Relaxed point defects in W8Cr (I4/mmm)

Each is one defect in a periodic cell, named by the atoms that it adds and removes. Nearby atoms may have rearranged, and its site needn't be the most stable one. Unless it was free, the lattice is the bulk crystal's, which may come from another functional.

Cu in place of one W atom (Cr6CuW47), relaxed in r2SCAN:
54
Lattice="0 -9.4136 0 9.4136 0 0 0 0 9.4291" pbc="T T T"
W 3.124 -9.392 0.002
W 6.289 -9.408 0.002
W 0.024 -6.291 0.002
Cu 3.209 -6.206 0.001
W 6.2 -6.234 0.002
W 3.181 -3.215 0.002
W 6.254 -3.162 0.002
W 0.007 -3.126 0.002
Cr 0.003 0.001 0.002
W 1.545 -7.871 1.572
W 7.874 -7.87 1.571
W 4.712 -7.829 1.574
W 1.586 -4.704 1.574
Cr 4.737 -4.679 1.61
W 7.834 -4.705 1.573
W 4.711 -1.582 1.573
W 1.545 -1.541 1.571
W 7.879 -1.537 1.571
W 3.124 -9.411 3.141
W 0.004 -6.292 3.141
W 3.168 -6.248 3.11
W 6.247 -6.249 3.143
W 3.167 -3.169 3.143
W 6.25 -3.166 3.145
W 0.002 -3.12 3.145
Cr 0.003 0.001 3.145
W 6.295 0 3.145
W 1.543 -7.872 4.716
W 7.875 -7.869 4.716
W 4.707 -7.824 4.716
W 1.592 -4.708 4.716
Cr 4.716 -4.7 4.716
W 7.836 -4.708 4.716
W 4.707 -1.579 4.716
W 1.546 -1.54 4.716
W 7.876 -1.539 4.716
W 3.124 -9.411 6.291
W 0.004 -6.292 6.291
W 3.168 -6.248 6.322
W 6.247 -6.249 6.289
W 3.167 -3.169 6.289
W 6.25 -3.165 6.287
W 0.002 -3.12 6.287
Cr 0.003 0.001 6.287
W 6.295 0 6.287
Cr 4.736 -4.679 7.822
W 1.545 -7.871 7.86
W 7.874 -7.87 7.861
W 4.712 -7.829 7.858
W 1.586 -4.704 7.858
W 7.834 -4.705 7.859
W 4.711 -1.582 7.859
W 1.545 -1.542 7.861
W 7.878 -1.537 7.861

Cu in place of one Cr atom (Cr5CuW48), relaxed in r2SCAN:
54
Lattice="0 -9.4136 0 9.4136 0 0 0 0 9.4291" pbc="T T T"
W 0 -6.314 0
W 3.166 -6.247 0
W 6.247 -6.247 0
W 3.166 -3.166 0
W 6.247 -3.166 0
W 0 -3.099 0
Cu 0 0 0
W 3.099 0 0
W 6.314 0 0
W 1.555 -7.858 1.596
W 7.858 -7.858 1.596
W 4.707 -7.827 1.572
W 1.586 -4.707 1.572
Cr 4.707 -4.707 1.57
W 7.827 -4.707 1.572
W 1.555 -1.555 1.596
W 4.707 -1.586 1.572
W 7.858 -1.555 1.596
W 0 -6.291 3.145
W 3.169 -6.245 3.145
W 6.245 -6.245 3.145
W 3.169 -3.169 3.145
W 6.245 -3.169 3.145
W 0 -3.123 3.145
Cr 0 0 3.132
W 3.123 0 3.145
W 6.291 0 3.145
W 1.544 -7.87 4.715
W 7.87 -7.87 4.715
W 4.707 -7.827 4.715
W 1.587 -4.707 4.715
Cr 4.707 -4.707 4.715
W 7.827 -4.707 4.715
W 4.707 -1.587 4.715
W 1.544 -1.544 4.715
W 7.87 -1.544 4.715
W 0 -6.291 6.284
W 3.169 -6.245 6.285
W 6.245 -6.245 6.285
W 3.169 -3.169 6.285
W 6.245 -3.169 6.285
W 0 -3.123 6.284
Cr 0 0 6.297
W 3.123 0 6.284
W 6.291 0 6.284
W 1.555 -7.858 7.833
W 7.858 -7.858 7.833
W 1.555 -1.555 7.833
W 7.858 -1.555 7.833
W 4.707 -7.827 7.857
W 1.586 -4.707 7.857
Cr 4.707 -4.707 7.859
W 7.827 -4.707 7.857
W 4.707 -1.586 7.857

Pd in place of one W atom (Cr6PdW47), relaxed in r2SCAN:
54
Lattice="0 -9.4136 0 9.4136 0 0 0 0 9.4291" pbc="T T T"
Cr 0.004 -9.412 0.002
W 3.126 -9.398 0.002
W 6.291 -9.409 0.002
W 0.018 -6.289 0.002
Pd 3.23 -6.186 0.002
W 6.202 -6.234 0.002
W 3.181 -3.214 0.002
W 6.252 -3.164 0.002
W 0.007 -3.125 0.002
W 1.538 -7.878 1.577
W 7.874 -7.871 1.571
W 4.725 -7.847 1.589
W 1.568 -4.691 1.589
Cr 4.752 -4.664 1.64
W 7.83 -4.705 1.574
W 4.71 -1.586 1.574
W 1.545 -1.541 1.571
W 7.877 -1.538 1.57
W 3.123 -9.412 3.141
W 0.004 -6.292 3.141
W 6.245 -6.25 3.143
W 3.168 -6.248 3.113
W 3.166 -3.17 3.143
W 6.252 -3.164 3.148
W 9.412 -3.117 3.147
Cr 0 -0.002 3.148
W 6.299 -0.004 3.147
W 1.544 -7.872 4.716
W 7.876 -7.87 4.716
W 4.707 -7.826 4.716
W 1.59 -4.708 4.716
Cr 4.715 -4.701 4.716
W 7.835 -4.709 4.716
W 4.706 -1.58 4.716
W 1.545 -1.539 4.716
W 7.876 -1.54 4.716
W 3.123 -9.412 6.292
W 0.004 -6.292 6.292
W 6.245 -6.25 6.289
W 3.168 -6.248 6.319
W 3.165 -3.17 6.289
W 6.252 -3.164 6.284
W 9.412 -3.117 6.285
Cr 0 -0.002 6.285
W 6.299 -0.004 6.285
W 4.725 -7.847 7.844
W 1.568 -4.691 7.844
Cr 4.751 -4.664 7.793
W 1.538 -7.877 7.856
W 7.874 -7.871 7.861
W 7.83 -4.705 7.859
W 4.71 -1.586 7.859
W 1.545 -1.541 7.861
W 7.877 -1.538 7.862

Pd in place of one Cr atom (Cr5PdW48), relaxed in r2SCAN:
54
Lattice="0 -9.4136 0 9.4136 0 0 0 0 9.4291" pbc="T T T"
Pd 0.005 -9.411 0.002
W 3.108 -9.411 0.002
W 6.315 -9.411 0.002
W 0.005 -6.308 0.002
W 3.171 -6.244 0.002
W 6.252 -6.244 0.002
W 3.171 -3.164 0.002
W 6.252 -3.164 0.002
W 0.005 -3.101 0.002
W 1.575 -7.841 1.611
W 4.711 -7.823 1.574
W 7.848 -7.841 1.611
W 1.592 -4.704 1.574
Cr 4.711 -4.704 1.571
W 7.831 -4.704 1.574
W 1.575 -1.568 1.611
W 4.711 -1.585 1.574
W 7.848 -1.568 1.611
Cr 0.005 -9.411 3.142
W 3.127 -9.411 3.147
W 6.295 -9.411 3.147
W 0.005 -6.288 3.147
W 3.176 -6.239 3.149
W 6.247 -6.239 3.149
W 3.176 -3.169 3.149
W 6.247 -3.169 3.149
W 0.005 -3.12 3.147
W 1.548 -7.867 4.716
W 7.874 -7.867 4.716
W 4.711 -7.825 4.716
W 1.591 -4.704 4.716
Cr 4.711 -4.704 4.716
W 7.832 -4.704 4.716
W 4.711 -1.584 4.716
W 1.548 -1.541 4.716
W 7.874 -1.541 4.716
Cr 0.005 -9.411 6.291
W 3.127 -9.411 6.285
W 6.295 -9.411 6.285
W 0.005 -6.288 6.285
W 3.176 -6.239 6.284
W 6.247 -6.239 6.284
W 3.176 -3.169 6.284
W 6.247 -3.169 6.284
W 0.005 -3.12 6.285
W 1.575 -7.841 7.821
W 7.848 -7.841 7.821
W 1.575 -1.568 7.821
W 7.848 -1.568 7.821
W 4.711 -7.823 7.858
W 1.592 -4.704 7.858
Cr 4.711 -4.704 7.862
W 7.831 -4.704 7.858
W 4.711 -1.585 7.858

Ta in place of one W atom (Cr6TaW47), relaxed in r2SCAN:
54
Lattice="0 -9.4136 0 9.4136 0 0 0 0 9.4291" pbc="T T T"
W 3.125 -9.409 0.002
W 0.007 -6.291 0.002
Ta 3.182 -6.233 0.002
W 6.259 -6.25 0.002
W 3.166 -3.156 0.002
W 6.251 -3.165 0.002
W 0 -3.116 0.002
Cr 0.001 -0.001 0.002
W 6.3 -0.002 0.002
W 1.534 -7.881 1.582
W 7.878 -7.871 1.573
W 4.721 -7.837 1.584
W 1.578 -4.694 1.584
Cr 4.723 -4.692 1.59
W 7.831 -4.704 1.573
W 4.712 -1.584 1.573
W 1.544 -1.538 1.573
W 7.878 -1.538 1.572
Cr 0.006 -9.41 3.143
W 6.297 -9.41 3.144
W 0.002 -6.29 3.147
W 3.17 -6.246 3.147
W 6.253 -6.244 3.147
W 3.172 -3.163 3.147
W 6.252 -3.163 3.144
W 0.005 -3.119 3.144
W 3.125 0 3.147
W 1.546 -7.87 4.716
W 7.879 -7.872 4.716
W 4.712 -7.825 4.716
W 1.59 -4.704 4.716
Cr 4.712 -4.703 4.716
W 7.832 -4.707 4.716
W 4.709 -1.583 4.716
W 1.544 -1.537 4.716
W 7.876 -1.54 4.716
Cr 0.006 -9.41 6.289
W 6.297 -9.41 6.288
W 0.002 -6.29 6.285
W 3.17 -6.246 6.285
W 6.253 -6.244 6.286
W 3.172 -3.163 6.286
W 6.252 -3.163 6.288
W 0.005 -3.119 6.288
W 3.125 0 6.285
W 4.721 -7.837 7.848
W 1.578 -4.694 7.848
Cr 4.723 -4.692 7.843
W 1.534 -7.881 7.85
W 7.878 -7.871 7.859
W 7.831 -4.704 7.859
W 4.712 -1.584 7.859
W 1.544 -1.538 7.859
W 7.878 -1.538 7.86

Ta in place of one Cr atom (Cr5TaW48), relaxed in r2SCAN:
54
Lattice="0 -9.4136 0 9.4136 0 0 0 0 9.4291" pbc="T T T"
W 0 -6.279 0
W 3.173 -6.24 0
W 6.24 -6.24 0
W 3.173 -3.173 0
W 6.24 -3.173 0
W 0 -3.135 0
Ta 0 0 0
W 3.135 0 0
W 6.279 0 0
W 1.57 -7.843 1.597
W 4.707 -7.825 1.573
W 7.843 -7.843 1.597
W 1.588 -4.707 1.573
Cr 4.707 -4.707 1.57
W 7.825 -4.707 1.573
W 1.57 -1.57 1.597
W 4.707 -1.588 1.573
W 7.843 -1.57 1.597
W 0 -6.287 3.149
W 3.167 -6.247 3.143
W 6.247 -6.247 3.143
W 3.167 -3.167 3.143
W 6.247 -3.167 3.143
W 0 -3.126 3.149
W 3.126 0 3.149
W 6.287 0 3.149
Cr 0 0 3.161
W 1.539 -7.874 4.715
W 7.874 -7.874 4.715
W 4.707 -7.828 4.715
W 1.586 -4.707 4.715
Cr 4.707 -4.707 4.715
W 7.828 -4.707 4.715
W 4.707 -1.586 4.715
W 1.539 -1.539 4.715
W 7.874 -1.539 4.715
W 0 -6.287 6.28
W 3.167 -6.247 6.286
W 6.247 -6.247 6.286
W 3.167 -3.167 6.286
W 6.247 -3.167 6.286
W 0 -3.126 6.28
Cr 0 0 6.268
W 3.126 0 6.28
W 6.287 0 6.28
W 1.57 -7.843 7.832
W 7.843 -7.843 7.832
W 1.57 -1.57 7.832
W 7.843 -1.57 7.832
W 4.707 -7.825 7.856
W 1.588 -4.707 7.856
Cr 4.707 -4.707 7.86
W 7.825 -4.707 7.856
W 4.707 -1.588 7.856

Nb in place of one W atom (Cr6NbW47), relaxed in r2SCAN:
54
Lattice="0 -9.4136 0 9.4136 0 0 0 0 9.4291" pbc="T T T"
W 3.125 -9.412 0.002
W 0.004 -6.291 0.002
W 6.264 -6.25 0.002
Nb 3.182 -6.234 0.002
W 3.165 -3.152 0.002
W 6.25 -3.166 0.002
W 0 -3.117 0.002
Cr 0.001 -0.001 0.002
W 6.299 -0.002 0.002
W 1.535 -7.881 1.581
W 7.877 -7.871 1.574
W 4.719 -7.835 1.582
W 1.581 -4.696 1.582
Cr 4.724 -4.692 1.591
W 7.832 -4.704 1.574
W 4.712 -1.584 1.574
W 1.544 -1.538 1.574
W 7.878 -1.538 1.572
Cr 0.005 -9.41 3.143
W 6.297 -9.41 3.144
W 0.002 -6.291 3.146
W 6.252 -6.243 3.146
W 3.172 -3.164 3.146
W 6.253 -3.163 3.145
W 0.006 -3.119 3.144
W 3.125 0 3.146
W 3.17 -6.246 3.151
W 1.545 -7.87 4.716
W 7.879 -7.872 4.716
W 4.712 -7.826 4.716
W 1.59 -4.704 4.716
Cr 4.712 -4.703 4.716
W 7.832 -4.707 4.716
W 4.708 -1.583 4.716
W 1.544 -1.537 4.716
W 7.875 -1.54 4.716
Cr 0.005 -9.41 6.289
W 6.297 -9.41 6.289
W 0.002 -6.291 6.286
W 3.17 -6.246 6.282
W 6.252 -6.243 6.286
W 3.172 -3.164 6.286
W 6.253 -3.163 6.288
W 0.006 -3.119 6.289
W 3.125 0 6.286
Cr 4.724 -4.692 7.842
W 1.535 -7.881 7.851
W 7.877 -7.871 7.859
W 4.719 -7.835 7.85
W 1.581 -4.696 7.85
W 7.832 -4.704 7.859
W 4.712 -1.584 7.859
W 1.544 -1.538 7.859
W 7.878 -1.538 7.86

Nb in place of one Cr atom (Cr5NbW48), relaxed in r2SCAN:
54
Lattice="0 -9.4136 0 9.4136 0 0 0 0 9.4291" pbc="T T T"
W 0 -6.276 0
W 3.173 -6.241 0
W 6.241 -6.241 0
W 3.173 -3.173 0
W 6.241 -3.173 0
W 0 -3.138 0
Nb 0 0 0
W 3.138 0 0
W 6.276 0 0
W 1.568 -7.845 1.595
W 4.707 -7.825 1.573
W 7.845 -7.845 1.595
W 1.589 -4.707 1.573
Cr 4.707 -4.707 1.568
W 7.825 -4.707 1.573
W 1.568 -1.568 1.595
W 4.707 -1.589 1.573
W 7.845 -1.568 1.595
W 0 -6.288 3.148
W 3.167 -6.247 3.143
W 6.247 -6.247 3.143
W 3.167 -3.167 3.143
W 6.247 -3.167 3.143
W 0 -3.126 3.148
W 3.126 0 3.148
W 6.288 0 3.148
Cr 0 0 3.164
W 1.539 -7.874 4.715
W 7.874 -7.874 4.715
W 4.707 -7.828 4.715
W 1.585 -4.707 4.715
Cr 4.707 -4.707 4.715
W 7.828 -4.707 4.715
W 4.707 -1.585 4.715
W 1.539 -1.539 4.715
W 7.874 -1.539 4.715
W 0 -6.288 6.281
W 3.167 -6.247 6.286
W 6.247 -6.247 6.286
W 3.167 -3.167 6.286
W 6.247 -3.167 6.286
W 0 -3.126 6.281
Cr 0 0 6.266
W 3.126 0 6.281
W 6.288 0 6.281
W 1.568 -7.845 7.834
W 7.845 -7.845 7.834
W 1.568 -1.568 7.834
W 7.845 -1.568 7.834
W 4.707 -7.825 7.856
W 1.589 -4.707 7.856
Cr 4.707 -4.707 7.861
W 7.825 -4.707 7.856
W 4.707 -1.589 7.856

Fe in place of one W atom (Cr6FeW47, net moment 3.4 μB), relaxed in r2SCAN:
54
Lattice="0 -9.4136 0 9.4136 0 0 0 0 9.4291" pbc="T T T"
W 3.12 -9.4 0
W 6.287 -9.409 0
W 0.013 -6.294 0
Fe 3.167 -6.246 0
W 6.215 -6.239 0
W 3.175 -3.199 0
W 6.249 -3.165 0
W 0.004 -3.127 0
Cr 0 0 0
W 1.546 -7.868 1.566
W 7.87 -7.872 1.57
W 4.7 -7.819 1.565
W 1.594 -4.714 1.565
Cr 4.717 -4.697 1.585
W 7.83 -4.707 1.571
W 4.706 -1.583 1.571
W 1.542 -1.543 1.57
W 7.873 -1.54 1.57
W 3.119 -9.412 3.14
W 0.002 -6.294 3.14
W 3.165 -6.249 3.122
W 6.244 -6.25 3.141
W 3.164 -3.17 3.141
W 6.246 -3.167 3.143
W 0 -3.123 3.142
W 6.291 0 3.142
Cr 9.412 -0.002 3.144
W 1.54 -7.874 4.715
W 7.871 -7.871 4.715
W 4.704 -7.826 4.715
W 1.588 -4.71 4.715
Cr 4.709 -4.704 4.715
W 7.83 -4.709 4.715
W 4.705 -1.583 4.715
W 1.542 -1.543 4.715
W 7.872 -1.542 4.715
W 3.119 -9.412 6.289
W 0.002 -6.294 6.289
W 3.165 -6.249 6.307
W 6.244 -6.25 6.288
W 3.164 -3.17 6.288
W 6.246 -3.167 6.286
W 0 -3.123 6.287
W 6.291 0 6.287
Cr 9.412 -0.002 6.285
Cr 4.717 -4.697 7.844
W 1.546 -7.868 7.863
W 7.87 -7.872 7.86
W 4.7 -7.819 7.865
W 1.594 -4.714 7.865
W 7.83 -4.707 7.858
W 4.706 -1.583 7.858
W 1.542 -1.543 7.86
W 7.873 -1.54 7.859

Fe in place of one Cr atom (Cr5FeW48, net moment 2.6 μB), relaxed in r2SCAN:
54
Lattice="0 -9.4136 0 9.4136 0 0 0 0 9.4291" pbc="T T T"
W 0 -6.302 0
W 3.166 -6.248 0
W 6.248 -6.248 0
W 3.166 -3.166 0
W 6.248 -3.166 0
W 0 -3.112 0
Fe 0 0 0
W 3.112 0 0
W 6.302 0 0
W 1.547 -7.867 1.583
W 7.867 -7.867 1.583
W 4.707 -7.827 1.572
W 1.587 -4.707 1.572
Cr 4.707 -4.707 1.571
W 7.827 -4.707 1.572
W 4.707 -1.587 1.572
W 1.547 -1.547 1.583
W 7.867 -1.547 1.583
W 0 -6.292 3.144
W 3.167 -6.246 3.144
W 6.246 -6.246 3.144
W 3.167 -3.167 3.144
W 6.246 -3.167 3.144
W 0 -3.122 3.144
Cr 0 0 3.141
W 3.122 0 3.144
W 6.292 0 3.144
W 1.543 -7.871 4.715
W 7.871 -7.871 4.715
W 4.707 -7.827 4.715
W 1.586 -4.707 4.715
Cr 4.707 -4.707 4.715
W 7.827 -4.707 4.715
W 4.707 -1.586 4.715
W 1.543 -1.543 4.715
W 7.871 -1.543 4.715
W 0 -6.292 6.285
W 3.167 -6.246 6.285
W 6.246 -6.246 6.285
W 3.167 -3.167 6.285
W 6.246 -3.167 6.285
W 0 -3.122 6.285
Cr 0 0 6.288
W 3.122 0 6.285
W 6.292 0 6.285
W 1.547 -7.867 7.846
W 7.867 -7.867 7.846
W 1.547 -1.547 7.846
W 7.867 -1.547 7.846
W 4.707 -7.827 7.857
W 1.587 -4.707 7.857
Cr 4.707 -4.707 7.858
W 7.827 -4.707 7.857
W 4.707 -1.587 7.857
